Relaxed structures from a DFT study of N on Si's site next to interstitial Ni in Si (Fd-3m)

They can include metastable forms, forms that only their symmetry keeps from distorting, and reference structures, such as a clean host or a free molecule. Many lattices were held, and may come from another functional. Learned potentials proposed many of the starting structures, and made any amorphous part.

A supercell with the defect (1 N, 1 Ni and 215 Si atoms, charge +1), relaxed in r2SCAN:
217
Lattice="16.3327 0 0 0 0 16.3327 0 -16.3327 0" pbc="T T T"
Si 11.846 -4.63 0.546
Si 14.159 -2.328 0.609
Si 0.618 -15.715 0.68
Si 6.124 -15.655 0.681
Si 11.568 -15.664 0.671
Si 3.387 -12.952 0.68
Si 8.85 -12.932 0.68
Si 14.291 -12.935 0.681
Si 0.687 -10.22 0.686
Si 6.149 -10.195 0.678
Si 11.573 -10.208 0.682
Si 3.417 -7.497 0.685
Si 14.315 -7.514 0.702
Si 8.914 -7.423 0.669
Si 0.717 -4.788 0.704
Si 6.128 -4.764 0.681
Si 3.404 -2.044 0.683
Si 8.846 -2.044 0.676
Si 10.318 -3.384 1.946
Si 4.763 -14.295 2.042
Si 10.212 -14.297 2.04
Si 15.64 -14.311 2.037
Si 2.045 -11.581 2.045
Si 7.493 -11.567 2.042
Si 12.932 -11.572 2.042
Si 4.782 -8.851 2.044
Si 10.222 -8.832 2.035
Si 7.511 -6.114 2.03
Si 12.974 -6.107 2.023
Si 15.662 -3.451 2.043
Si 4.767 -3.404 2.043
Si 12.914 -0.776 1.965
Si 2.033 -0.69 2.037
Si 7.489 -0.682 2.044
Si 15.67 -8.871 2.06
Si 2.071 -6.144 2.061
Si 8.914 -4.753 3.339
Si 3.397 -15.656 3.398
Si 8.848 -15.653 3.403
Si 14.28 -15.711 3.35
Si 0.676 -12.945 3.4
Si 6.125 -12.929 3.4
Si 11.57 -12.935 3.4
Si 3.408 -10.212 3.402
Si 8.855 -10.199 3.396
Si 14.295 -10.221 3.412
Si 0.692 -7.497 3.414
Si 6.145 -7.48 3.397
Si 11.582 -7.466 3.383
Si 3.417 -4.769 3.413
Si 14.314 -4.786 3.431
Si 0.669 -2.048 3.392
Si 6.129 -2.044 3.401
Si 11.568 -2.042 3.409
Si 12.929 -14.324 4.733
Si 10.222 -6.118 4.749
Si 7.525 -3.404 4.728
Si 2.041 -14.296 4.765
Si 7.486 -14.29 4.761
Si 4.766 -11.57 4.764
Si 10.212 -11.567 4.759
Si 15.654 -11.583 4.769
Si 2.05 -8.855 4.771
Si 7.493 -8.846 4.763
Si 12.939 -8.838 4.755
Si 4.782 -6.128 4.768
Si 15.67 -6.144 4.787
Si 2.034 -3.412 4.756
Si 12.937 -3.408 4.762
Si 4.762 -0.684 4.76
Si 10.206 -0.68 4.765
Si 15.645 -0.69 4.754
Si 0.673 -15.658 6.119
Si 6.121 -15.651 6.119
Si 11.569 -15.655 6.122
Si 14.286 -12.952 6.114
Si 3.402 -12.931 6.124
Si 8.846 -12.926 6.121
Si 0.68 -10.213 6.13
Si 6.126 -10.207 6.124
Si 11.57 -10.203 6.12
Si 3.408 -7.486 6.129
Si 8.855 -7.479 6.116
Si 14.295 -7.496 6.138
Si 0.687 -4.769 6.136
Si 6.15 -4.762 6.111
Si 11.573 -4.765 6.124
Si 3.394 -2.046 6.116
Si 8.85 -2.043 6.122
Si 14.291 -2.046 6.126
Si 4.763 -14.291 7.484
Si 10.209 -14.288 7.479
Si 15.651 -14.295 7.486
Si 2.043 -11.571 7.487
Si 7.487 -11.567 7.484
Si 12.934 -11.567 7.484
Si 15.654 -8.852 7.5
Si 4.766 -8.848 7.487
Si 10.212 -8.842 7.483
Si 2.045 -6.128 7.498
Si 7.494 -6.125 7.484
Si 12.932 -6.126 7.488
Si 4.755 -3.41 7.475
Si 10.209 -3.404 7.484
Si 15.653 -3.405 7.488
Si 2.038 -0.684 7.481
Si 7.48 -0.683 7.477
Si 12.931 -0.682 7.484
Si 3.395 -15.65 8.84
Si 14.29 -15.658 8.849
Si 8.836 -15.644 8.833
Si 0.677 -12.929 8.846
Si 6.122 -12.928 8.844
Si 11.563 -12.929 8.846
Si 3.402 -10.207 8.848
Si 8.846 -10.204 8.843
Si 6.125 -7.484 8.846
Si 8.85 -4.763 8.849
Si 0.681 -2.045 8.849
Si 6.107 -2.038 8.83
Si 11.569 -2.043 8.844
Si 14.286 -10.197 8.869
Si 0.676 -7.483 8.862
Si 11.57 -7.484 8.851
Si 3.388 -4.763 8.868
Si 14.291 -4.764 8.851
Si 2.039 -14.289 10.205
Si 7.48 -14.289 10.206
Si 12.932 -14.292 10.209
Si 4.763 -11.567 10.208
Si 10.209 -11.562 10.205
Si 15.651 -11.569 10.212
Si 2.041 -8.848 10.213
Si 7.486 -8.844 10.207
Si 12.929 -8.816 10.241
Si 4.763 -6.125 10.211
Si 10.212 -6.124 10.214
Si 15.64 -6.12 10.228
Si 2.006 -3.405 10.245
Si 7.463 -3.405 10.187
Si 12.926 -3.404 10.21
Si 4.749 -0.681 10.197
Si 10.191 -0.685 10.188
Si 15.661 -0.679 10.206
Si 11.516 -15.632 11.549
Si 8.799 -2.017 11.537
Si 0.684 -15.653 11.569
Si 6.098 -15.642 11.558
Si 3.395 -12.923 11.567
Si 8.836 -12.915 11.561
Si 14.29 -12.932 11.574
Si 0.672 -10.202 11.575
Si 6.121 -10.202 11.568
Si 11.569 -10.205 11.572
Si 3.397 -7.482 11.572
Si 8.848 -7.486 11.57
Si 14.28 -7.433 11.629
Si 0.618 -4.763 11.632
Si 6.124 -4.765 11.572
Si 11.569 -4.755 11.58
Si 3.399 -2.044 11.57
Si 14.298 -2.05 11.562
Si 4.749 -14.28 12.931
Si 10.19 -14.27 12.934
Si 15.661 -14.29 12.928
Si 2.038 -11.564 12.933
Si 7.48 -11.559 12.933
Si 12.931 -11.567 12.931
Si 4.762 -8.843 12.934
Si 10.207 -8.848 12.93
Si 15.645 -8.837 12.94
Si 2.033 -6.12 12.939
Si 7.489 -6.127 12.931
Si 4.762 -3.404 12.93
Si 10.148 -3.408 12.879
Si 2.047 -0.678 12.928
Si 7.454 -0.669 12.919
Si 12.954 -0.646 12.891
Si 12.914 -6.047 13.027
Si 15.564 -3.385 13.045
Si 11.388 -1.91 14.159
Si 3.399 -15.653 14.294
Si 8.799 -15.619 14.267
Si 14.296 -15.649 14.297
Si 0.68 -12.932 14.295
Si 6.107 -12.913 14.288
Si 11.569 -12.927 14.293
Si 3.394 -10.199 14.295
Si 8.85 -10.205 14.293
Si 14.291 -10.209 14.296
Si 0.669 -7.475 14.297
Si 6.129 -7.485 14.293
Si 11.569 -7.492 14.292
Si 3.404 -4.766 14.294
Si 8.846 -4.76 14.294
Si 0.698 -2.043 14.292
Si 6.119 -2.042 14.291
Si 14.159 -4.687 14.578
Ni 13.475 -2.368 14.645
Si 10.317 -6.03 15.633
Si 7.484 -3.4 15.65
Si 15.564 -0.796 15.634
Si 2.006 -14.328 15.655
Si 7.462 -14.269 15.655
Si 12.926 -14.295 15.652
Si 4.755 -11.559 15.659
Si 10.209 -11.567 15.654
Si 15.653 -11.572 15.654
Si 2.034 -8.839 15.662
Si 7.525 -8.812 15.653
Si 12.937 -8.846 15.657
Si 4.767 -6.126 15.654
Si 15.661 -6.125 15.699
Si 2.048 -3.411 15.66
Si 4.762 -0.68 15.653
Si 10.147 -0.63 15.656
N 13.24 -3.737 15.985
